Relaxed surfaces of WRu3 (P63/mmc)

Miller indices refer to the conventional cell with roughly a = 5.5 Å, c = 4.3 Å. A slab's termination, or an adsorbate's site, needn't be the most stable one. Unless it was free, the lattice is the bulk crystal's, which may come from another functional.

A (0001) slab with N added as an adsorbate (NRu36W12), relaxed in RPBE with the first 24 atoms held:
49
Lattice="0 9.5741 0 -8.2914 4.7871 0 0 0 21.3198" pbc="T T F"
Ru -1.385 0.8 6.171
Ru -2.764 3.188 6.171
Ru -6.907 5.587 6.171
Ru -4.149 5.587 6.171
Ru -1.379 5.587 6.171
Ru -5.528 7.975 6.171
Ru 0 7.975 6.171
Ru -6.912 10.374 6.171
Ru -4.143 10.374 6.171
W -5.528 3.191 6.284
W 0 3.191 6.284
W -2.764 7.978 6.284
W -2.764 1.596 8.226
W -5.528 6.383 8.226
W 0 6.383 8.226
Ru 0 1.611 8.294
Ru -6.897 3.982 8.294
Ru -4.159 3.982 8.294
Ru -1.369 3.982 8.294
Ru -2.764 6.398 8.294
Ru -6.923 8.769 8.294
Ru -4.133 8.769 8.294
Ru -1.395 8.769 8.294
Ru -5.528 11.185 8.294
Ru -2.764 3.191 10.52
Ru -6.909 5.585 10.52
Ru -4.154 5.595 10.527
Ru -1.373 5.595 10.527
Ru -5.524 7.966 10.527
W -2.764 7.979 10.549
Ru -0.004 7.966 10.527
Ru -6.909 10.372 10.52
Ru -4.133 10.375 10.527
Ru -1.394 10.375 10.527
W -5.527 3.191 10.582
W 0 3.191 10.582
W -2.764 1.677 12.529
W -5.598 6.342 12.529
W -8.22 11.129 12.529
Ru -0.019 1.605 12.653
Ru -4.163 4.001 12.653
Ru -1.364 4.001 12.653
Ru -2.764 6.354 12.705
Ru -6.908 8.755 12.653
Ru -4.171 8.79 12.705
Ru -1.357 8.791 12.705
Ru -5.509 11.179 12.653
Ru -6.911 13.543 12.653
N -2.764 7.979 13.729

A (0001) slab with N added as an adsorbate (NRu36W12), relaxed in RPBE with the first 24 atoms held:
49
Lattice="0 9.5741 0 -8.2914 4.7871 0 0 0 21.3198" pbc="T T F"
Ru -1.385 0.8 6.171
Ru -2.764 3.188 6.171
Ru -6.907 5.587 6.171
Ru -4.149 5.587 6.171
Ru -1.379 5.587 6.171
Ru -5.528 7.975 6.171
Ru 0 7.975 6.171
Ru -6.912 10.374 6.171
Ru -4.143 10.374 6.171
W -5.528 3.191 6.284
W 0 3.191 6.284
W -2.764 7.978 6.284
W -2.764 1.596 8.226
W -5.528 6.383 8.226
W 0 6.383 8.226
Ru 0 1.611 8.294
Ru -6.897 3.982 8.294
Ru -4.159 3.982 8.294
Ru -1.369 3.982 8.294
Ru -2.764 6.398 8.294
Ru -6.923 8.769 8.294
Ru -4.133 8.769 8.294
Ru -1.395 8.769 8.294
Ru -5.528 11.185 8.294
Ru -1.387 0.804 10.534
Ru -2.761 3.174 10.516
Ru -6.906 5.587 10.529
Ru -4.148 5.583 10.523
Ru -1.37 5.589 10.514
Ru -5.531 7.977 10.523
Ru -6.923 10.383 10.516
Ru -4.137 10.38 10.514
Ru -8.289 12.758 10.534
W -5.518 3.204 10.585
W -8.276 7.981 10.585
W -2.768 7.976 10.588
W -0.017 6.379 12.534
W -2.776 11.158 12.534
Ru -4.089 3.938 12.642
Ru -1.363 3.979 12.639
W -5.432 6.438 12.601
Ru -1.43 8.748 12.648
Ru -6.925 8.851 12.642
Ru -5.527 11.191 12.639
Ru -0.056 1.625 12.704
Ru -2.751 6.383 12.652
Ru -4.139 8.787 12.652
Ru -6.912 13.5 12.704
N -6.835 5.628 13.679

A (0001) slab with O added as an adsorbate (ORu36W12), relaxed in RPBE with the first 24 atoms held:
49
Lattice="0 9.5741 0 -8.2914 4.7871 0 0 0 21.3198" pbc="T T F"
Ru -1.385 0.8 6.171
Ru -2.764 3.188 6.171
Ru -6.907 5.587 6.171
Ru -4.149 5.587 6.171
Ru -1.379 5.587 6.171
Ru -5.528 7.975 6.171
Ru 0 7.975 6.171
Ru -6.912 10.374 6.171
Ru -4.143 10.374 6.171
W -5.528 3.191 6.284
W 0 3.191 6.284
W -2.764 7.978 6.284
W -2.764 1.596 8.226
W -5.528 6.383 8.226
W 0 6.383 8.226
Ru 0 1.611 8.294
Ru -6.897 3.982 8.294
Ru -4.159 3.982 8.294
Ru -1.369 3.982 8.294
Ru -2.764 6.398 8.294
Ru -6.923 8.769 8.294
Ru -4.133 8.769 8.294
Ru -1.395 8.769 8.294
Ru -5.528 11.185 8.294
Ru -1.384 0.799 10.528
Ru -2.764 3.187 10.527
Ru -6.906 5.596 10.54
Ru -4.159 5.592 10.517
Ru -1.37 5.596 10.517
Ru -5.532 7.963 10.517
Ru -0.008 7.97 10.54
Ru -6.922 10.38 10.517
Ru -4.142 10.374 10.527
W -5.521 3.188 10.583
W -0.01 3.188 10.588
W -2.766 7.988 10.588
W -5.529 6.375 12.535
W -8.286 11.175 12.535
W -2.847 1.644 12.591
Ru -6.858 3.96 12.647
Ru -1.358 4.053 12.638
Ru -2.752 6.399 12.633
Ru -4.189 8.724 12.638
Ru -6.918 8.758 12.633
Ru -4.144 3.987 12.654
Ru -8.228 6.416 12.698
Ru -1.379 8.705 12.698
Ru -5.524 11.17 12.654
O -1.516 0.875 13.809

A (0001) slab with O added as an adsorbate (ORu36W12), relaxed in RPBE with the first 24 atoms held:
49
Lattice="0 9.5741 0 -8.2914 4.7871 0 0 0 21.3198" pbc="T T F"
Ru -1.385 0.8 6.171
Ru -2.764 3.188 6.171
Ru -6.907 5.587 6.171
Ru -4.149 5.587 6.171
Ru -1.379 5.587 6.171
Ru -5.528 7.975 6.171
Ru 0 7.975 6.171
Ru -6.912 10.374 6.171
Ru -4.143 10.374 6.171
W -5.528 3.191 6.284
W 0 3.191 6.284
W -2.764 7.978 6.284
W -2.764 1.596 8.226
W -5.528 6.383 8.226
W 0 6.383 8.226
Ru 0 1.611 8.294
Ru -6.897 3.982 8.294
Ru -4.159 3.982 8.294
Ru -1.369 3.982 8.294
Ru -2.764 6.398 8.294
Ru -6.923 8.769 8.294
Ru -4.133 8.769 8.294
Ru -1.395 8.769 8.294
Ru -5.528 11.185 8.294
Ru -1.389 0.81 10.531
Ru -2.757 3.179 10.531
W 0 3.191 10.549
Ru -6.903 5.597 10.531
Ru -4.145 5.585 10.519
Ru -1.368 5.585 10.531
Ru -5.535 7.966 10.531
Ru 0 7.979 10.519
Ru -6.923 10.372 10.531
Ru -4.146 10.372 10.519
W -5.528 3.191 10.583
W -2.764 7.978 10.583
W -5.456 6.341 12.531
W 0 6.465 12.531
W -2.835 11.128 12.531
Ru -6.898 4.009 12.65
Ru -4.134 3.969 12.65
Ru -2.741 6.383 12.65
Ru -4.157 8.756 12.65
Ru -1.394 8.796 12.65
Ru -5.551 11.17 12.65
Ru 0 1.557 12.7
Ru -1.416 4.009 12.7
Ru -6.876 8.796 12.7
O 0 3.192 13.849
